Relaxed structures: P6/mmm TaB2(0001) on Fm-3m Pd(111)

7 cells of TaB2(0001) on 9 of Pd(111), with [1-540] along [10-1]; the film is strained by +1.4% and +1.4% in the plane and −0.8% along its normal. The learned potential PET-MAD placed the film on the substrate, for up to three pairs of terminations. DFT then relaxed up to 6 Å on each side of the interface, with the rest of the substrate held and the rest of the film rigid, and the same atoms of each slab alone.

The interface (56 B, 54 Pd and 28 Ta atoms), relaxed in r2SCAN+rVV10:
138
Lattice="8.2673 0 0 -4.1336 7.1597 0 0 0 38.4" pbc="T T F"
Pd 1.381 0.795 6.807
Pd 4.136 0.795 6.807
Pd 6.892 0.795 6.807
Pd 0.003 3.182 6.807
Pd 2.758 3.182 6.807
Pd 5.514 3.182 6.807
Pd -1.375 5.568 6.807
Pd 1.381 5.568 6.807
Pd 4.136 5.568 6.807
Pd 0.001 1.588 9.062
Pd 2.757 1.588 9.062
Pd 5.513 1.588 9.062
Pd -1.377 3.975 9.062
Pd 1.379 3.975 9.062
Pd 4.135 3.975 9.062
Pd -2.755 6.361 9.062
Pd 0.001 6.361 9.062
Pd 2.757 6.361 9.062
Pd 0 0 11.29
Pd 2.756 0 11.29
Pd 5.512 0 11.29
Pd -1.378 2.387 11.29
Pd 1.378 2.387 11.29
Pd 4.134 2.387 11.29
Pd -2.756 4.773 11.29
Pd 0 4.773 11.29
Pd 2.756 4.773 11.29
Pd 1.359 0.793 13.534
Pd 4.121 0.814 13.536
Pd 6.871 0.817 13.536
Pd -0.019 3.181 13.537
Pd 2.737 3.181 13.517
Pd 5.507 3.193 13.538
Pd -1.376 5.574 13.533
Pd 1.364 5.583 13.518
Pd 4.127 5.574 13.518
Pd 1.351 3.975 15.742
Pd 4.128 3.955 15.738
Pd 2.77 6.403 15.731
Pd -0.005 1.584 15.825
Pd 2.721 1.575 15.796
Pd 5.499 1.622 15.821
Pd -1.358 3.977 15.819
Pd -2.728 6.332 15.784
Pd 0.018 6.398 15.799
Pd 2.735 4.815 17.859
Pd 5.639 0.082 18.085
Pd 3.996 2.362 18.1
Pd 1.295 2.475 18.106
Pd 5.464 4.629 18.069
Pd 0.016 4.885 18.098
Pd -4.011 7.079 18.066
Pd -1.355 2.395 18.182
Pd -1.353 7.139 18.166
Ta 7.501 0.613 20.295
Ta 2.257 1.594 20.299
Ta 5.216 2.653 20.305
Ta -0.134 3.625 20.308
Ta 2.827 4.654 20.297
Ta -2.478 5.74 20.297
Ta 0.423 6.697 20.297
B 1.041 0.248 21.837
B 5.768 0.927 21.847
B 4.008 1.265 21.84
B 0.464 1.944 21.84
B 3.413 2.972 21.844
B 1.641 3.312 21.841
B -1.902 4.007 21.843
B 4.59 4.336 21.838
B 1.058 5.016 21.838
B 4.002 6.04 21.825
B 2.232 6.374 21.83
B -1.313 2.289 21.872
B -0.725 5.351 21.851
B -1.312 7.066 21.87
Ta 7.544 0.583 23.502
Ta 2.232 1.608 23.502
Ta 5.183 2.632 23.5
Ta -0.128 3.656 23.5
Ta 2.822 4.678 23.507
Ta -2.498 5.698 23.5
Ta 0.462 6.721 23.496
B 1.05 0.244 25.128
B 5.774 0.926 25.128
B 4.002 1.267 25.128
B 0.459 1.949 25.128
B -1.312 2.29 25.128
B 3.412 2.972 25.128
B 1.64 3.312 25.128
B -1.903 3.994 25.128
B 4.593 4.335 25.128
B 1.05 5.017 25.128
B -0.722 5.358 25.128
B 4.002 6.04 25.128
B 2.231 6.381 25.128
B -1.312 7.063 25.128
Ta 7.545 0.585 26.77
Ta 2.231 1.608 26.77
Ta 5.183 2.631 26.77
Ta -0.131 3.653 26.77
Ta 2.821 4.676 26.77
Ta -2.493 5.699 26.77
Ta 0.459 6.722 26.77
B 1.049 0.243 28.394
B 5.773 0.925 28.394
B 4.002 1.266 28.394
B 0.458 1.948 28.394
B -1.313 2.289 28.394
B 3.411 2.971 28.394
B 1.64 3.312 28.394
B -1.904 3.994 28.394
B 4.592 4.335 28.394
B 1.049 5.017 28.394
B -0.722 5.358 28.394
B 4.001 6.039 28.394
B 2.23 6.38 28.394
B -1.313 7.062 28.394
Ta 7.545 0.582 30.013
Ta 2.231 1.605 30.013
Ta 5.183 2.627 30.013
Ta -0.131 3.65 30.013
Ta 2.821 4.673 30.013
Ta -2.493 5.696 30.013
Ta 0.459 6.719 30.013
B 1.052 0.243 31.622
B 5.775 0.923 31.622
B 4.004 1.266 31.622
B 0.46 1.946 31.622
B -1.31 2.289 31.622
B 3.413 2.969 31.622
B 1.642 3.311 31.622
B -1.902 3.991 31.622
B 4.595 4.334 31.622
B 1.051 5.014 31.622
B -0.72 5.357 31.622
B 4.003 6.037 31.622
B 2.233 6.38 31.622
B -1.312 7.06 31.622

The strained slab of P6/mmm TaB2(0001) alone (56 B and 28 Ta atoms), relaxed in r2SCAN+rVV10:
84
Lattice="8.2673 0 0 -4.1336 7.1597 0 0 0 25.6" pbc="T T F"
Ta 7.549 0.586 7.192
Ta 2.235 1.609 7.192
Ta 5.187 2.632 7.192
Ta -0.128 3.655 7.192
Ta 2.825 4.677 7.192
Ta -2.49 5.7 7.192
Ta 0.463 6.723 7.192
B 1.056 0.243 8.68
B 5.775 0.929 8.68
B 4.008 1.266 8.68
B 0.461 1.952 8.68
B -1.306 2.288 8.68
B 3.413 2.975 8.68
B 1.646 3.311 8.68
B -1.901 3.998 8.68
B 4.599 4.334 8.68
B 1.051 5.021 8.68
B -0.716 5.357 8.68
B 4.004 6.043 8.68
B 2.237 6.38 8.68
B -1.311 7.066 8.68
Ta 7.549 0.586 10.348
Ta 2.235 1.609 10.348
Ta 5.187 2.632 10.348
Ta -0.128 3.654 10.348
Ta 2.825 4.677 10.348
Ta -2.49 5.7 10.348
Ta 0.463 6.723 10.348
B 1.054 0.245 11.977
B 5.778 0.927 11.977
B 4.006 1.268 11.977
B 0.463 1.95 11.977
B -1.308 2.291 11.977
B 3.416 2.973 11.977
B 1.644 3.313 11.977
B -1.899 3.995 11.977
B 4.597 4.336 11.977
B 1.054 5.018 11.977
B -0.718 5.359 11.977
B 4.006 6.041 11.977
B 2.235 6.382 11.977
B -1.309 7.064 11.977
Ta 7.549 0.586 13.618
Ta 2.235 1.609 13.618
Ta 5.187 2.632 13.618
Ta -0.128 3.654 13.618
Ta 2.825 4.677 13.618
Ta -2.49 5.7 13.618
Ta 0.463 6.723 13.618
B 1.053 0.244 15.242
B 5.777 0.926 15.242
B 4.006 1.267 15.242
B 0.462 1.949 15.242
B -1.309 2.29 15.242
B 3.415 2.972 15.242
B 1.644 3.313 15.242
B -1.9 3.995 15.242
B 4.596 4.336 15.242
B 1.053 5.018 15.242
B -0.718 5.359 15.242
B 4.005 6.04 15.242
B 2.234 6.381 15.242
B -1.31 7.063 15.242
Ta 7.549 0.583 16.861
Ta 2.235 1.606 16.861
Ta 5.187 2.628 16.861
Ta -0.128 3.651 16.861
Ta 2.825 4.674 16.861
Ta -2.489 5.697 16.861
Ta 0.463 6.72 16.861
B 1.055 0.244 18.47
B 5.779 0.924 18.47
B 4.008 1.267 18.47
B 0.464 1.947 18.47
B -1.307 2.29 18.47
B 3.417 2.97 18.47
B 1.646 3.312 18.47
B -1.898 3.992 18.47
B 4.599 4.335 18.47
B 1.054 5.015 18.47
B -0.716 5.358 18.47
B 4.007 6.038 18.47
B 2.236 6.381 18.47
B -1.308 7.061 18.47

The interface (56 B, 54 Pd and 28 Ta atoms), relaxed in r2SCAN+rVV10:
138
Lattice="8.2673 0 0 -4.1336 7.1597 0 0 0 38.4" pbc="T T F"
Pd 1.381 0.795 6.947
Pd 4.136 0.795 6.947
Pd 6.892 0.795 6.947
Pd 0.003 3.182 6.947
Pd 2.758 3.182 6.947
Pd 5.514 3.182 6.947
Pd -1.375 5.568 6.947
Pd 1.381 5.568 6.947
Pd 4.136 5.568 6.947
Pd 0.001 1.588 9.202
Pd 2.757 1.588 9.202
Pd 5.513 1.588 9.202
Pd -1.377 3.975 9.202
Pd 1.379 3.975 9.202
Pd 4.135 3.975 9.202
Pd -2.755 6.361 9.202
Pd 0.001 6.361 9.202
Pd 2.757 6.361 9.202
Pd 0 0 11.429
Pd 2.756 0 11.429
Pd 5.512 0 11.429
Pd -1.378 2.387 11.429
Pd 1.378 2.387 11.429
Pd 4.134 2.387 11.429
Pd -2.756 4.773 11.429
Pd 0 4.773 11.429
Pd 2.756 4.773 11.429
Pd 2.742 3.2 13.649
Pd 1.372 0.808 13.651
Pd 4.126 0.804 13.677
Pd 6.87 0.805 13.675
Pd -0.016 3.188 13.651
Pd 5.494 3.188 13.675
Pd -1.382 5.578 13.674
Pd 1.364 5.585 13.672
Pd 4.117 5.591 13.67
Pd 0.011 1.571 15.889
Pd 2.774 1.618 15.887
Pd -1.371 3.967 15.902
Pd 1.354 3.986 15.887
Pd 4.126 3.995 15.893
Pd -2.732 6.376 15.893
Pd 2.737 6.369 15.946
Pd 5.527 1.576 15.961
Pd 0.024 6.392 15.963
Pd 1.365 2.397 18.126
Pd -2.753 4.786 18.134
Pd 2.753 0.072 18.183
Pd -1.342 2.369 18.185
Pd 4.168 2.442 18.186
Pd -0.052 4.803 18.187
Pd 2.707 4.755 18.175
Pd 4.14 7.112 18.181
Pd 5.511 0.01 18.687
B 3.726 0.361 20.133
B 1.964 0.701 20.121
B 6.728 1.393 20.135
B 4.928 1.745 20.136
B -0.367 2.754 20.11
B 4.345 3.436 20.123
B 2.578 3.751 20.113
B -0.982 4.439 20.125
B 1.988 5.441 20.138
B 0.189 5.792 20.137
B -3.321 6.485 20.117
B 3.186 6.826 20.138
B 1.392 2.399 20.204
B -2.743 4.789 20.207
Ta 5.526 0.013 21.78
Ta 0.197 1.039 21.783
Ta 3.169 2.044 21.784
Ta 6.108 3.071 21.782
Ta 0.811 4.116 21.783
Ta 3.747 5.143 21.785
Ta -1.547 6.149 21.786
B 3.757 0.359 23.387
B 1.983 0.694 23.383
B 6.704 1.379 23.386
B 4.938 1.714 23.383
B 1.392 2.404 23.386
B -0.378 2.737 23.38
B 4.344 3.427 23.38
B 2.575 3.76 23.38
B -0.972 4.45 23.381
B -2.742 4.783 23.386
B 1.98 5.474 23.385
B 0.213 5.808 23.386
B -3.334 6.495 23.382
B 3.161 6.829 23.387
Ta 5.525 0.014 25.016
Ta 0.211 1.037 25.016
Ta 3.163 2.06 25.016
Ta 6.116 3.082 25.016
Ta 0.801 4.105 25.016
Ta 3.754 5.128 25.016
Ta -1.561 6.151 25.016
B 3.754 0.355 26.658
B 1.982 0.696 26.658
B 6.707 1.378 26.658
B 4.935 1.719 26.658
B 1.392 2.401 26.658
B -0.38 2.741 26.658
B 4.344 3.423 26.658
B 2.573 3.764 26.658
B -0.97 4.446 26.658
B -2.742 4.787 26.658
B 1.982 5.469 26.658
B 0.211 5.81 26.658
B -3.332 6.492 26.658
B 3.163 6.833 26.658
Ta 5.524 0.012 28.292
Ta 0.21 1.035 28.292
Ta 3.162 2.057 28.292
Ta 6.115 3.08 28.292
Ta 0.8 4.103 28.292
Ta 3.753 5.126 28.292
Ta -1.562 6.149 28.292
B 3.752 0.354 29.966
B 1.981 0.694 29.966
B 6.704 1.377 29.966
B 4.934 1.717 29.966
B 1.39 2.4 29.966
B -0.381 2.739 29.966
B 4.342 3.422 29.966
B 2.572 3.762 29.966
B -0.972 4.445 29.966
B -2.743 4.785 29.966
B 1.98 5.468 29.966
B 0.21 5.808 29.966
B -3.334 6.491 29.966
B 3.163 6.831 29.966
Ta 5.525 0.011 31.506
Ta 0.21 1.034 31.506
Ta 3.163 2.057 31.506
Ta 6.116 3.08 31.506
Ta 0.801 4.103 31.506
Ta 3.753 5.125 31.506
Ta -1.561 6.148 31.506

The strained slab of P6/mmm TaB2(0001) alone (56 B and 28 Ta atoms), relaxed in r2SCAN+rVV10:
84
Lattice="8.2673 0 0 -4.1336 7.1597 0 0 0 25.6" pbc="T T F"
B 3.764 0.359 7.105
B 1.992 0.692 7.106
B 6.717 1.382 7.105
B 4.944 1.715 7.106
B 1.402 2.404 7.105
B -0.37 2.739 7.106
B 4.354 3.427 7.105
B 2.582 3.761 7.106
B -0.96 4.45 7.105
B -2.732 4.784 7.106
B 1.993 5.473 7.105
B 0.22 5.807 7.106
B -3.322 6.496 7.105
B 3.172 6.83 7.106
Ta 5.535 0.014 8.752
Ta 0.22 1.037 8.752
Ta 3.173 2.06 8.752
Ta 6.126 3.083 8.752
Ta 0.811 4.106 8.752
Ta 3.764 5.128 8.752
Ta -1.551 6.151 8.752
B 3.763 0.362 10.343
B 1.993 0.689 10.343
B 6.715 1.385 10.343
B 4.946 1.712 10.343
B 1.401 2.408 10.343
B -0.369 2.735 10.343
B 4.353 3.431 10.343
B 2.583 3.757 10.343
B -0.961 4.454 10.343
B -2.731 4.78 10.343
B 1.991 5.476 10.343
B 0.221 5.803 10.343
B -3.323 6.499 10.343
B 3.174 6.826 10.343
Ta 5.535 0.014 11.981
Ta 0.221 1.037 11.981
Ta 3.173 2.06 11.981
Ta 6.126 3.083 11.981
Ta 0.811 4.106 11.981
Ta 3.764 5.128 11.981
Ta -1.551 6.151 11.981
B 3.764 0.355 13.623
B 1.992 0.696 13.623
B 6.716 1.378 13.623
B 4.945 1.719 13.623
B 1.401 2.401 13.623
B -0.37 2.742 13.623
B 4.354 3.424 13.623
B 2.583 3.765 13.623
B -0.961 4.447 13.623
B -2.732 4.787 13.623
B 1.992 5.469 13.623
B 0.221 5.81 13.623
B -3.323 6.492 13.623
B 3.173 6.833 13.623
Ta 5.534 0.012 15.257
Ta 0.22 1.035 15.257
Ta 3.172 2.058 15.257
Ta 6.125 3.081 15.257
Ta 0.81 4.103 15.257
Ta 3.763 5.126 15.257
Ta -1.552 6.149 15.257
B 3.761 0.354 16.932
B 1.991 0.694 16.932
B 6.714 1.377 16.932
B 4.944 1.717 16.932
B 1.399 2.4 16.932
B -0.371 2.74 16.932
B 4.352 3.423 16.932
B 2.582 3.763 16.932
B -0.963 4.446 16.932
B -2.733 4.785 16.932
B 1.99 5.468 16.932
B 0.22 5.808 16.932
B -3.325 6.491 16.932
B 3.172 6.831 16.932
Ta 5.535 0.012 18.471
Ta 0.22 1.035 18.471
Ta 3.173 2.058 18.471
Ta 6.125 3.08 18.471
Ta 0.811 4.103 18.471
Ta 3.763 5.126 18.471
Ta -1.551 6.149 18.471
